Relaxed structures from a DFT study of Mn on Al's site in InAl7N8 (Cm)

They can include metastable forms and reference structures, such as a clean host or a free molecule. Learned potentials proposed many of the starting structures, and made any amorphous part.

A periodic cell (Al55In8MnN64, charge -1, atomic moments summing to 4.5 μB), relaxed in r2SCAN:
128
Lattice="-10.1702 -6.3149 -0.003 10.1702 -6.3149 0.003 0.0301 -6.3149 10.9582" pbc="T T T"
N -2.968 -9.476 0.005
Al -0.02 -9.45 0.03
In -10.135 -6.302 0.005
Al -5.087 -6.329 0.028
N -3.132 -6.335 0.013
In 0.003 -6.314 0.006
N 2.116 -6.285 0.006
Al 5.059 -6.314 0.042
N 7.011 -6.312 0.032
Al -0.027 -3.154 0.044
N 1.925 -3.178 0.031
N -2.961 -3.148 0.001
Al -7.618 -7.905 0.946
Al 2.535 -7.878 0.942
Al -2.529 -11.049 0.957
Mn 2.539 -11.024 0.966
N -0.656 -10.926 1.022
N -0.674 -7.998 1.026
Al -2.539 -7.896 0.957
Al 7.636 -7.894 0.957
N -5.733 -7.793 1.016
N 4.422 -7.773 1.017
N -5.579 -4.875 1.018
N 4.425 -4.849 1.022
Al -2.561 -4.738 0.955
Al 2.546 -4.733 0.957
N -0.671 -4.622 1.019
N -0.661 -1.684 1.02
N -3.181 -11.068 2.766
Al -0.008 -11.027 2.778
N -8.259 -7.91 2.766
Al -5.097 -7.87 2.757
N -3.183 -7.871 2.768
Al -0.009 -7.913 2.759
N 1.905 -7.906 2.768
Al 5.071 -7.878 2.757
N 6.989 -7.877 2.768
Al 10.165 -7.905 2.76
Al -5.068 -4.758 2.763
N -3.149 -4.755 2.789
Al 5.077 -4.754 2.759
Al -0.014 -4.715 2.758
N 1.907 -4.715 2.766
N 1.849 -11.024 2.938
N -0.73 -9.46 3.532
N -5.791 -6.315 3.529
N 4.373 -6.312 3.526
N -0.701 -3.151 3.53
Al -2.497 -12.632 3.655
N -0.589 -12.637 3.67
Al 2.484 -12.616 3.667
Al -7.581 -9.467 3.653
N -5.657 -9.473 3.666
Al -2.606 -9.466 3.655
Al 2.591 -9.477 3.667
N 4.522 -9.47 3.67
Al 7.582 -9.471 3.659
Al -2.483 -6.316 3.661
N -0.565 -6.314 3.672
Al 2.482 -6.315 3.653
In -5.065 -12.626 5.477
N -2.955 -12.626 5.488
Al -0.002 -12.629 5.514
N 1.947 -12.639 5.525
In -10.144 -9.47 5.479
N -8.033 -9.469 5.485
Al -5.094 -9.47 5.517
N -3.145 -9.471 5.509
In 0.036 -9.469 5.471
N 2.143 -9.457 5.507
Al 5.079 -9.47 5.515
N 7.033 -9.47 5.511
In -5.061 -6.313 5.478
N -2.949 -6.316 5.492
Al -0.003 -6.314 5.52
N 1.95 -6.31 5.509
Al -2.522 -14.205 6.436
Al 2.567 -14.204 6.436
Al 7.65 -11.052 6.441
Al -7.607 -11.044 6.437
Al -2.518 -11.049 6.436
Al 2.564 -11.047 6.436
Al -2.519 -7.893 6.44
Al 2.569 -7.892 6.438
N -0.647 -14.093 6.492
N -0.639 -11.159 6.491
N -5.728 -10.935 6.493
N 4.446 -10.936 6.495
N -5.724 -8.005 6.493
N 4.449 -8.003 6.494
N -0.643 -7.781 6.494
N -0.643 -4.847 6.495
N -3.16 -14.226 8.24
Al 0.013 -14.191 8.232
N 1.925 -14.175 8.22
Al 5.093 -14.225 8.239
N -8.247 -11.064 8.237
Al 0.012 -11.064 8.234
N 1.924 -11.063 8.243
Al 10.178 -11.068 8.243
Al -5.074 -11.03 8.237
N -3.153 -11.032 8.244
Al 5.087 -11.033 8.238
N 7.002 -11.034 8.247
N -3.161 -7.91 8.245
Al 0.015 -7.868 8.236
N 1.926 -7.883 8.222
Al 5.096 -7.908 8.235
N -0.681 -12.628 9
N -5.778 -9.469 8.994
N 4.393 -9.469 9.003
N -0.696 -6.311 9.007
Al -2.479 -15.787 9.13
N -0.573 -15.785 9.13
Al 2.495 -15.765 9.129
Al -7.556 -12.641 9.118
N -5.627 -12.63 9.129
Al -2.569 -12.633 9.132
Al 2.603 -12.626 9.134
N 4.529 -12.629 9.147
Al 7.592 -12.628 9.14
Al -2.47 -9.469 9.138
N -0.549 -9.467 9.143
Al 2.499 -9.466 9.136
N 1.894 -15.63 10.898
N -8.028 -12.756 10.885
In 5.11 -15.786 10.958
In 5.123 -9.479 10.957

A periodic cell (Al55In8MnN64, charge +1, atomic moments summing to 2.8 μB), relaxed in r2SCAN:
128
Lattice="-10.1702 -6.3149 -0.003 10.1702 -6.3149 0.003 0.0301 -6.3149 10.9582" pbc="T T T"
N -2.952 -9.476 0.009
Al -0.072 -9.462 0.046
In 5.084 -9.471 0.002
Al -5.109 -6.364 0.003
In -10.155 -6.317 -0.002
N -3.171 -6.312 0.026
In 0.01 -6.314 -0.001
N 2.12 -6.315 0.013
Al 5.067 -6.32 0.039
N 7.02 -6.319 0.031
N -2.984 -3.165 0.012
Al -0.019 -3.163 0.034
N 1.931 -3.166 0.027
N 1.915 -9.454 0.062
Mn 2.507 -11.065 0.942
Al -2.539 -11.057 0.958
N -0.649 -10.945 1.017
N -0.668 -7.996 1.023
Al -7.601 -7.938 0.965
Al -2.547 -7.893 0.963
Al 2.554 -7.86 0.99
Al 7.634 -7.896 0.961
N -5.734 -7.801 1.011
N 4.427 -7.789 1.024
N -5.811 -4.893 0.993
N 4.431 -4.858 1.02
Al -2.535 -4.739 0.954
Al 2.553 -4.74 0.964
N -0.662 -4.622 1.016
N -0.65 -1.691 1.009
N -3.206 -4.752 2.748
N -3.172 -11.067 2.764
Al 5.056 -11.068 2.782
Al -0.038 -11.019 2.766
N 1.902 -10.99 2.773
N -8.262 -7.911 2.756
Al -5.089 -7.881 2.758
N -3.182 -7.873 2.767
Al -0.018 -7.897 2.766
N 1.9 -7.894 2.776
Al 5.088 -7.869 2.764
N 6.999 -7.872 2.767
Al 10.16 -7.913 2.76
Al 5.08 -4.754 2.762
Al -0.008 -4.715 2.758
N 1.907 -4.713 2.769
N -0.712 -9.461 3.529
N -5.803 -6.317 3.52
N 4.379 -6.314 3.529
N -0.714 -3.156 3.52
Al -2.489 -12.627 3.657
N -0.56 -12.623 3.663
Al 2.489 -12.646 3.658
Al -7.573 -9.475 3.657
N -5.654 -9.471 3.666
Al -2.602 -9.468 3.658
N 4.51 -9.469 3.662
Al 7.568 -9.471 3.653
Al 2.597 -9.43 3.672
Al -2.502 -6.312 3.654
N -0.581 -6.303 3.668
Al 2.49 -6.301 3.664
In -5.058 -12.629 5.48
N -2.946 -12.63 5.485
Al -0.01 -12.627 5.521
N 1.944 -12.625 5.501
N -8.04 -9.472 5.484
Al -5.092 -9.472 5.518
N -3.142 -9.471 5.507
In 0.019 -9.468 5.484
N 2.131 -9.469 5.49
Al 5.082 -9.474 5.521
N 7.03 -9.474 5.505
In -5.066 -6.32 5.48
N -2.957 -6.314 5.484
Al -0.014 -6.31 5.519
N 1.94 -6.31 5.51
In 0.018 -3.159 5.476
Al -2.515 -14.208 6.432
Al 2.561 -14.212 6.437
Al -2.518 -11.051 6.434
Al 7.648 -11.053 6.437
Al -7.605 -11.049 6.43
Al 2.565 -11.047 6.438
Al -2.523 -7.892 6.436
Al 2.565 -7.891 6.432
N -0.637 -14.096 6.497
N -0.641 -11.162 6.497
N -5.728 -10.938 6.495
N 4.443 -10.94 6.495
N -5.733 -8.009 6.499
N 4.443 -8.009 6.492
N -0.645 -7.776 6.499
N -0.644 -4.846 6.502
N -3.155 -14.232 8.24
Al 0.007 -14.188 8.24
Al 5.094 -14.227 8.241
N -8.242 -11.075 8.247
Al 0.008 -11.071 8.239
N 1.925 -11.073 8.246
Al -5.067 -11.036 8.229
N -3.16 -11.035 8.242
Al 5.098 -11.039 8.236
N 7.015 -11.037 8.247
N -3.162 -7.912 8.246
Al 0.007 -7.881 8.237
N 1.924 -7.883 8.24
Al 5.104 -7.927 8.227
Al 0.01 -4.755 8.238
N 1.924 -14.196 8.256
N -0.694 -12.631 9.008
N -5.779 -9.482 9.011
N 4.397 -9.478 9.004
N -0.679 -6.316 9.013
Al -2.473 -15.791 9.13
Al 2.511 -15.797 9.117
Al -7.538 -12.645 9.086
N -5.631 -12.64 9.127
Al -2.582 -12.632 9.126
Al 2.613 -12.629 9.14
N 4.532 -12.634 9.149
Al 7.593 -12.633 9.136
Al -2.478 -9.476 9.13
N -0.558 -9.474 9.148
Al 2.509 -9.478 9.132
N -0.546 -15.788 9.151
N -7.971 -12.663 10.941
In 5.136 -9.494 10.951

A periodic cell (Al27In4MnN32, charge +3, net moment 1 μB), relaxed in HSE06:
64
Lattice="-5.0701 6.3149 5.4776 5.0701 6.3149 -5.4776 -5.1002 6.3149 -5.4806" pbc="T T T"
Al -0.038 11.032 -8.201
Al -2.592 9.453 -7.351
N -0.724 9.467 -7.427
Al -2.518 12.628 -7.304
N -0.586 12.641 -7.305
Al -2.625 15.79 -7.307
In 5.043 6.318 -5.478
In 0.002 9.502 -5.499
N 2.086 9.471 -5.453
In -5.085 12.631 -5.478
N -2.979 12.616 -5.473
N -3.161 15.801 -5.454
N 1.898 6.316 -5.443
N -2.959 6.391 -5.409
N -3.124 9.39 -5.404
Al -5.116 15.789 -5.441
N -0.784 7.775 -4.467
Mn -2.569 7.898 -4.521
Al 2.519 7.891 -4.514
N -5.776 7.993 -4.474
N -5.748 10.941 -4.474
Al -2.528 11.089 -4.482
N -0.655 11.18 -4.455
Al -2.574 14.205 -4.516
N -5.747 14.318 -4.475
N -5.743 17.261 -4.47
N -3.151 7.906 -2.816
N -3.192 4.704 -2.701
Al 0.01 4.739 -2.676
N 1.911 4.741 -2.701
Al -5.154 7.903 -2.748
Al -0.02 7.88 -2.67
N 1.876 7.877 -2.718
Al -5.099 11.032 -2.735
N -3.186 11.041 -2.711
Al 0.008 11.083 -2.705
Al -5.09 14.231 -2.733
N -3.182 14.225 -2.71
N -0.713 6.307 -1.963
N -5.792 9.466 -1.958
N -0.708 12.634 -1.951
Al -7.562 12.651 -1.869
Al -2.508 3.142 -1.815
N -0.577 3.153 -1.798
Al -2.583 6.256 -1.816
Al -2.465 9.535 -1.821
N -0.572 9.481 -1.82
N -5.665 12.63 -1.822
Al -2.607 12.642 -1.825
Al -0.094 3.144 0.046
Al -5.081 6.326 0.001
N -3.145 6.331 0.01
In -5.064 9.455 -0.033
N -2.981 9.478 -0.012
Al -5.08 12.6 -0.027
Al -2.519 7.896 0.948
Al -2.532 4.745 0.961
N -5.749 7.792 1.027
Al -7.649 11.013 1
Al -2.528 11.049 0.961
N -5.754 11.174 1.041
N -3.155 4.772 2.784
Al -5.077 7.88 2.779
N -3.166 7.875 2.758

A periodic cell (Al27In4MnN32, charge +2, net moment 2 μB), relaxed in HSE06:
64
Lattice="-5.0701 6.3149 5.4776 5.0701 6.3149 -5.4776 -5.1002 6.3149 -5.4806" pbc="T T T"
Al -0.04 11.035 -8.202
Al -2.604 9.459 -7.357
N -0.731 9.467 -7.433
Al -2.521 12.624 -7.305
N -0.59 12.635 -7.295
Al -2.622 15.791 -7.304
In 0.006 9.502 -5.505
N 2.096 9.469 -5.458
In -5.086 12.629 -5.48
N -2.98 12.615 -5.475
N -3.163 15.807 -5.452
N 1.892 6.319 -5.441
N -2.961 6.396 -5.418
N -3.14 9.404 -5.41
Al -0.033 12.642 -5.44
Al -5.117 15.787 -5.432
N -0.791 7.797 -4.468
Mn -2.567 7.905 -4.53
Al 2.514 7.891 -4.513
N -5.777 7.991 -4.471
N -5.751 10.939 -4.471
Al -2.518 11.092 -4.483
N -0.653 11.158 -4.46
Al -2.549 14.207 -4.523
N -5.751 14.315 -4.47
N -5.756 17.26 -4.469
N -3.16 7.905 -2.806
N -3.192 4.709 -2.704
N 1.896 4.745 -2.702
Al -0.017 4.752 -2.718
Al -5.161 7.902 -2.735
Al -0.031 7.885 -2.672
N 1.87 7.877 -2.713
Al -5.106 11.028 -2.727
N -3.188 11.039 -2.71
Al -0.005 11.077 -2.714
Al -5.095 14.226 -2.73
N -3.186 14.223 -2.715
N -0.72 6.315 -1.958
N -5.795 9.465 -1.962
N -0.715 12.63 -1.949
Al -7.568 12.654 -1.872
Al -2.508 3.142 -1.823
N -0.58 3.158 -1.805
Al -2.591 6.265 -1.813
Al -2.476 9.526 -1.815
N -0.579 9.482 -1.812
N -5.671 12.629 -1.814
Al -2.615 12.642 -1.822
Al -0.093 3.145 0.04
N -3.151 6.319 0.015
In -5.076 9.464 -0.006
N -2.969 9.467 -0.01
Al -5.107 12.595 0.009
In -0.029 12.627 0
Al -2.528 7.895 0.941
Al -2.535 4.742 0.964
N -5.743 7.787 1.013
Al -7.607 11.02 0.998
Al -2.545 11.044 0.958
N -5.743 11.165 1.011
N -3.162 4.77 2.787
Al -5.095 7.877 2.753
N -3.175 7.878 2.757

A periodic cell (Al27In4MnN32, charge +1, net moment 3 μB), relaxed in HSE06:
64
Lattice="-5.0701 6.3149 5.4776 5.0701 6.3149 -5.4776 -5.1002 6.3149 -5.4806" pbc="T T T"
Al -0.036 11.039 -8.201
N -0.732 9.471 -7.434
Al -2.614 9.459 -7.326
Al -2.523 12.629 -7.301
N -0.596 12.636 -7.292
Al -2.639 15.793 -7.307
In -0.009 9.482 -5.491
N 2.092 9.465 -5.468
In -5.091 12.631 -5.482
N -2.984 12.622 -5.47
N -3.17 15.787 -5.451
N 1.906 6.319 -5.444
N -3.172 9.464 -5.416
Al -0.036 12.632 -5.437
Al -5.121 15.792 -5.436
N -0.733 7.753 -4.489
Mn -2.572 7.88 -4.526
Al 2.529 7.891 -4.517
N -5.755 7.993 -4.465
N -5.763 10.945 -4.469
Al -2.542 11.075 -4.489
N -0.669 11.153 -4.465
Al -2.55 14.205 -4.522
N -5.753 14.318 -4.472
N -5.75 17.27 -4.469
N -3.186 4.727 -2.716
N 1.899 4.749 -2.695
Al -0.017 4.752 -2.718
Al -5.134 7.923 -2.712
Al -0.041 7.882 -2.696
N 1.87 7.875 -2.717
N -3.196 7.959 -2.701
Al -5.108 11.03 -2.727
N -3.192 11.048 -2.701
Al -0.018 11.072 -2.72
Al -5.096 14.229 -2.732
N -3.184 14.232 -2.713
N -0.726 6.315 -1.958
N -5.819 9.478 -1.955
Al -7.565 12.626 -1.876
N -0.712 12.631 -1.944
Al -2.506 3.157 -1.827
N -0.579 3.158 -1.805
Al -2.609 6.31 -1.819
Al -2.5 9.511 -1.805
N -0.587 9.478 -1.812
N -5.658 12.631 -1.83
Al -2.609 12.642 -1.82
Al -0.066 3.158 0.046
N -3.154 6.319 0.024
In -5.068 9.458 -0.013
N -2.963 9.484 0.017
In -10.144 12.63 -0.007
N -7.997 12.622 -0.026
Al -5.105 12.586 0.006
Al -2.532 7.901 0.949
Al -2.544 4.735 0.955
N -5.742 7.783 1.013
Al -7.601 11.022 0.964
N -5.731 11.145 1.012
Al -2.538 11.055 0.967
N -3.178 4.757 2.761
Al -5.092 7.876 2.755
N -3.173 7.874 2.762

A periodic cell (Al27In4MnN32, net moment 4 μB), relaxed in HSE06:
64
Lattice="-5.0701 6.3149 5.4776 5.0701 6.3149 -5.4776 -5.1002 6.3149 -5.4806" pbc="T T T"
Al -0.036 11.04 -8.197
N -0.74 9.474 -7.436
Al -2.639 9.489 -7.313
Al -2.524 12.632 -7.301
N -0.602 12.632 -7.288
Al -2.634 15.792 -7.301
In -5.064 6.327 -5.488
N 1.924 6.315 -5.456
In -0.03 9.457 -5.482
N 2.082 9.465 -5.473
N -3.225 9.562 -5.504
In -5.087 12.624 -5.473
N -2.983 12.645 -5.47
Al -0.039 12.622 -5.435
Al -5.118 15.791 -5.435
N -3.169 15.784 -5.447
N -0.658 7.73 -4.455
Mn -2.559 7.871 -4.522
Al 2.533 7.894 -4.521
N -5.747 8.006 -4.465
N -5.778 10.946 -4.465
Al -2.564 11.06 -4.529
N -0.68 11.147 -4.466
Al -2.55 14.21 -4.523
N -5.757 14.319 -4.47
N -5.741 17.274 -4.471
N -3.189 4.728 -2.714
Al -0.02 4.753 -2.721
N 1.896 4.77 -2.725
Al -5.11 7.921 -2.707
Al -0.024 7.866 -2.696
N 1.89 7.879 -2.71
Al -5.108 11.028 -2.73
N -3.191 11.039 -2.711
Al -0.026 11.068 -2.722
Al -5.106 14.23 -2.728
N -3.191 14.229 -2.716
N -3.203 7.934 -2.607
N -5.816 9.48 -1.951
N -0.713 12.632 -1.95
N -0.722 6.307 -1.942
Al -7.575 12.624 -1.869
Al -2.515 3.159 -1.828
N -0.6 3.157 -1.821
Al -2.612 6.32 -1.805
Al -2.5 9.488 -1.805
N -0.578 9.473 -1.808
N -5.657 12.629 -1.827
Al -2.607 12.635 -1.83
N -8.009 12.576 -0.052
Al -0.034 3.177 0.029
N -3.159 6.309 0.044
In -5.06 9.456 -0.01
N -2.957 9.489 0.026
Al -5.093 12.594 0.021
Al -2.553 4.728 0.956
N -5.741 7.781 1.01
Al -2.537 7.9 0.955
Al -7.604 11.033 0.958
N -5.73 11.141 1.009
Al -2.525 11.062 0.96
N -3.184 4.749 2.757
Al -5.093 7.879 2.754
N -3.175 7.881 2.763

A periodic cell (Al27In4MnN32, charge -1, net moment 5 μB), relaxed in HSE06:
64
Lattice="-5.0701 6.3149 5.4776 5.0701 6.3149 -5.4776 -5.1002 6.3149 -5.4806" pbc="T T T"
Al -0.038 11.036 -8.201
N -0.74 9.473 -7.443
Al -2.641 9.496 -7.312
Al -2.521 12.626 -7.292
N -0.611 12.616 -7.282
Al -2.635 15.793 -7.293
In -5.072 6.327 -5.486
In -0.013 9.472 -5.489
N 2.107 9.475 -5.486
N -3.243 9.627 -5.541
In -5.084 12.624 -5.479
N -2.983 12.655 -5.462
Al -0.015 6.303 -5.446
Al -0.035 12.625 -5.436
Al -5.119 15.788 -5.435
N -3.172 15.764 -5.439
N -0.506 7.763 -4.466
Mn -2.566 7.916 -4.511
Al 2.511 7.895 -4.52
N -5.765 8.009 -4.464
N -5.774 10.951 -4.461
Al -2.565 11.059 -4.537
N -0.681 11.159 -4.467
Al -2.549 14.21 -4.518
N -5.761 14.313 -4.47
N -5.747 17.264 -4.468
N -3.192 4.723 -2.711
Al -0.023 4.758 -2.729
N 1.891 4.776 -2.734
Al -5.119 7.915 -2.701
Al 0.002 7.872 -2.718
N 1.921 7.874 -2.686
Al -5.108 11.031 -2.727
N -3.191 11.031 -2.712
Al -0.028 11.065 -2.723
Al -5.114 14.223 -2.725
N -3.195 14.227 -2.712
N -3.257 7.917 -2.532
N -0.721 12.632 -1.961
N -0.72 6.314 -1.948
N -5.823 9.487 -1.948
Al -2.508 3.161 -1.833
N -0.598 3.156 -1.831
Al -2.618 6.324 -1.806
Al -2.509 9.463 -1.807
N -0.58 9.47 -1.805
Al -7.593 12.609 -1.844
N -5.664 12.626 -1.825
Al -2.605 12.627 -1.834
N -8.069 12.497 -0.076
Al -0.03 3.177 0.029
In -5.057 9.468 -0.013
N -2.956 9.489 0.034
N -3.123 12.615 0.01
N -3.156 6.3 0.053
Al -7.619 11.038 0.946
Al -2.546 4.723 0.954
N -5.737 7.787 1.007
Al -2.54 7.895 0.958
N -5.736 11.148 1.006
Al -2.522 11.062 0.958
N -3.188 4.734 2.743
Al -5.091 7.876 2.753
N -3.176 7.878 2.764

A periodic cell (Al27In4MnN32, charge +4), relaxed in HSE06:
64
Lattice="-5.0701 6.3149 5.4776 5.0701 6.3149 -5.4776 -5.1002 6.3149 -5.4806" pbc="T T T"
Al -0.037 11.038 -8.201
Al -2.594 9.447 -7.394
N -0.732 9.461 -7.426
Al -2.524 12.618 -7.303
N -0.583 12.634 -7.298
Al -2.617 15.8 -7.3
In 0.023 9.538 -5.52
N 2.093 9.463 -5.453
In -5.084 12.631 -5.476
N -2.979 12.603 -5.479
N -3.161 15.808 -5.453
N 1.89 6.317 -5.444
N -2.957 6.493 -5.357
N -3.085 9.315 -5.364
Al -5.11 15.783 -5.422
N -0.885 7.805 -4.458
Mn -2.556 7.895 -4.522
Al 2.502 7.887 -4.509
N -5.79 7.982 -4.474
N -5.747 10.942 -4.476
Al -2.505 11.12 -4.456
N -0.651 11.153 -4.454
Al -2.549 14.199 -4.526
N -5.749 14.312 -4.471
N -5.748 17.255 -4.462
N -3.122 7.895 -2.911
N -3.194 4.697 -2.7
N 1.9 4.738 -2.701
Al -0.009 4.76 -2.717
Al -5.224 7.898 -2.738
N 1.872 7.882 -2.711
Al -5.108 11.022 -2.732
N -3.194 11.045 -2.708
Al 0.011 11.08 -2.711
Al -5.088 14.227 -2.739
N -3.184 14.224 -2.719
Al -0.007 7.9 -2.612
N -0.725 6.327 -1.965
N -5.787 9.464 -1.959
N -0.704 12.631 -1.954
Al -7.56 12.661 -1.919
Al -2.504 3.126 -1.819
N -0.572 3.164 -1.81
Al -2.579 6.218 -1.791
N -0.575 9.492 -1.807
Al -2.454 9.58 -1.793
N -5.679 12.634 -1.814
Al -2.609 12.653 -1.827
Al -0.169 3.139 0.036
Al -5.1 6.336 0.033
N -3.15 6.32 0.012
In -5.082 9.466 -0.004
N -2.976 9.474 -0.012
Al -5.078 12.557 -0.03
In -0.092 12.619 -0.002
Al -2.522 7.897 0.925
Al -2.534 4.743 0.964
N -5.744 7.791 1.01
Al -7.611 10.976 1.022
Al -2.543 11.042 0.962
N -5.76 11.188 1.007
Al -5.093 7.88 2.747
N -3.179 7.874 2.75
N -3.153 4.776 2.788

A periodic cell (Al27In4MnN32, charge -2, net moment 4 μB), relaxed in HSE06:
64
Lattice="-5.0701 6.3149 5.4776 5.0701 6.3149 -5.4776 -5.1002 6.3149 -5.4806" pbc="T T T"
Al -0.04 11.039 -8.197
N -0.745 9.475 -7.437
Al -2.652 9.492 -7.332
Al -2.532 12.601 -7.274
N -0.631 12.606 -7.28
Al -2.642 15.791 -7.28
N -3.311 9.635 -5.61
In -5.037 6.343 -5.47
Al -0.025 6.29 -5.453
In -0.051 9.467 -5.459
N 2.085 9.475 -5.482
In -5.06 12.605 -5.469
N -2.964 12.613 -5.435
Al -0.026 12.639 -5.446
Al -5.109 15.794 -5.423
N -3.164 15.758 -5.425
N -0.465 7.731 -4.459
Al 2.481 7.888 -4.515
N -5.796 8.006 -4.467
N -5.794 10.946 -4.461
Al -2.531 10.94 -4.481
N -0.636 11.196 -4.465
Al -2.54 14.193 -4.519
N -5.745 14.308 -4.469
N -5.74 17.275 -4.465
Mn -2.535 8.104 -4.408
N 1.887 4.769 -2.762
N -3.194 4.714 -2.709
Al -0.028 4.754 -2.738
Al -5.148 7.903 -2.706
Al 0.002 7.875 -2.712
N 1.924 7.863 -2.665
Al -5.126 11.039 -2.725
N -3.236 11.084 -2.684
Al -0.012 11.067 -2.718
Al -5.113 14.226 -2.719
N -3.195 14.227 -2.712
N -3.313 7.871 -2.498
N -0.713 12.637 -1.952
N -0.719 6.308 -1.939
N -5.834 9.486 -1.95
Al -2.472 9.456 -1.945
Al -2.527 3.158 -1.83
N -0.624 3.153 -1.848
Al -2.623 6.313 -1.807
N -0.526 9.477 -1.781
Al -7.593 12.626 -1.831
N -5.673 12.636 -1.829
Al -2.604 12.634 -1.824
N -8.045 12.522 -0.065
Al -0.065 3.172 0.015
N -3.149 6.299 0.049
In -5.019 9.469 -0.034
N -2.921 9.486 -0.019
N -3.126 12.614 0.008
Al -2.525 7.899 0.928
Al -7.618 11.052 0.941
Al -2.513 11.057 0.927
Al -2.561 4.724 0.957
N -5.728 7.801 0.994
N -5.733 11.131 0.997
Al -5.093 7.878 2.742
N -3.177 7.881 2.736
N -3.176 4.741 2.754

A periodic cell (Al27In4MnN32, charge +4), relaxed in DD-RSH-CAM:
64
Lattice="-5.0701 6.3149 5.4776 5.0701 6.3149 -5.4776 -5.1002 6.3149 -5.4806" pbc="T T T"
Al -0.039 11.039 -8.203
Al -2.587 9.448 -7.401
N -0.729 9.461 -7.432
Al -2.524 12.615 -7.297
N -0.584 12.636 -7.3
Al -2.616 15.799 -7.298
In 0.019 9.543 -5.523
N 2.094 9.465 -5.456
In -5.084 12.627 -5.471
N -2.979 12.606 -5.475
N -3.161 15.812 -5.452
N 1.892 6.317 -5.443
N -2.961 6.501 -5.352
N -3.069 9.296 -5.353
Al -5.11 15.785 -5.42
N -0.894 7.812 -4.459
Mn -2.554 7.883 -4.519
Al 2.491 7.89 -4.508
N -5.806 7.984 -4.472
N -5.75 10.937 -4.474
Al -2.495 11.129 -4.453
N -0.646 11.158 -4.452
Al -2.543 14.202 -4.525
N -5.748 14.314 -4.471
N -5.748 17.255 -4.463
N -3.12 7.895 -2.926
N -3.196 4.699 -2.701
N 1.898 4.738 -2.701
Al -0.01 4.758 -2.717
Al -5.238 7.9 -2.742
N 1.868 7.879 -2.709
Al -5.107 11.019 -2.735
N -3.192 11.047 -2.711
Al 0.013 11.084 -2.712
Al -5.087 14.226 -2.741
N -3.184 14.222 -2.72
Al -0.01 7.899 -2.608
N -0.719 6.325 -1.964
N -5.788 9.466 -1.961
N -0.706 12.632 -1.955
Al -7.557 12.662 -1.935
Al -2.509 3.125 -1.823
N -0.577 3.161 -1.807
Al -2.569 6.21 -1.791
N -0.575 9.493 -1.808
Al -2.449 9.595 -1.785
N -5.68 12.632 -1.814
Al -2.61 12.655 -1.829
Al -0.186 3.135 0.04
Al -5.1 6.339 0.034
N -3.149 6.321 0.007
In -5.084 9.463 -0.003
N -2.975 9.472 -0.011
Al -5.076 12.549 -0.032
In -0.096 12.625 -0.001
Al -2.519 7.897 0.923
Al -2.534 4.743 0.964
N -5.742 7.789 1.013
Al -7.599 10.97 1.029
Al -2.542 11.038 0.963
N -5.755 11.186 1.007
Al -5.093 7.879 2.746
N -3.176 7.879 2.748
N -3.154 4.774 2.789

A periodic cell (Al27In4MnN32, charge +3, net moment 1 μB), relaxed in DD-RSH-CAM:
64
Lattice="-5.0701 6.3149 5.4776 5.0701 6.3149 -5.4776 -5.1002 6.3149 -5.4806" pbc="T T T"
Al -0.037 11.033 -8.197
Al -2.583 9.461 -7.378
N -0.72 9.464 -7.435
Al -2.519 12.628 -7.292
N -0.592 12.636 -7.288
Al -2.633 15.795 -7.304
N -3.173 9.502 -5.468
In 0.006 9.506 -5.501
N 2.099 9.467 -5.454
In -5.089 12.628 -5.474
N -2.983 12.629 -5.47
N -3.166 15.79 -5.452
N 1.915 6.316 -5.446
Al -5.12 15.788 -5.436
N -0.705 7.748 -4.475
Mn -2.583 7.898 -4.524
Al 2.526 7.897 -4.51
N -5.757 7.993 -4.468
N -5.758 10.944 -4.473
Al -2.511 11.121 -4.477
N -0.649 11.17 -4.46
Al -2.561 14.21 -4.517
N -5.753 14.319 -4.478
N -5.745 17.259 -4.464
N -3.191 4.705 -2.698
Al 0.015 4.729 -2.659
N 1.907 4.748 -2.706
Al -5.175 7.901 -2.728
N -3.188 7.909 -2.693
Al -0.01 7.872 -2.672
N 1.889 7.874 -2.71
Al -5.094 11.032 -2.745
N -3.178 11.044 -2.71
Al 0.002 11.08 -2.717
Al -5.089 14.232 -2.742
N -3.183 14.226 -2.714
N -0.717 6.3 -1.968
N -5.802 9.481 -1.96
N -0.707 12.635 -1.959
Al -7.559 12.637 -1.887
Al -2.513 3.138 -1.815
N -0.583 3.149 -1.802
Al -2.588 6.253 -1.799
Al -2.46 9.545 -1.805
N -0.573 9.476 -1.817
N -5.66 12.625 -1.835
Al -2.599 12.645 -1.832
Al -0.115 3.155 0.042
Al -5.09 6.32 0.028
N -3.152 6.325 0.023
In -5.055 9.424 -0.045
N -2.971 9.489 0.003
N -8.041 12.606 0.013
Al -5.057 12.616 -0.049
In -0.041 12.624 -0.008
Al -2.521 7.898 0.946
Al -2.536 4.738 0.964
N -5.745 7.821 1.026
Al -7.662 10.988 1.001
Al -2.521 11.057 0.964
N -5.757 11.182 1.053
N -3.163 4.762 2.776
Al -5.078 7.881 2.766
N -3.165 7.876 2.757
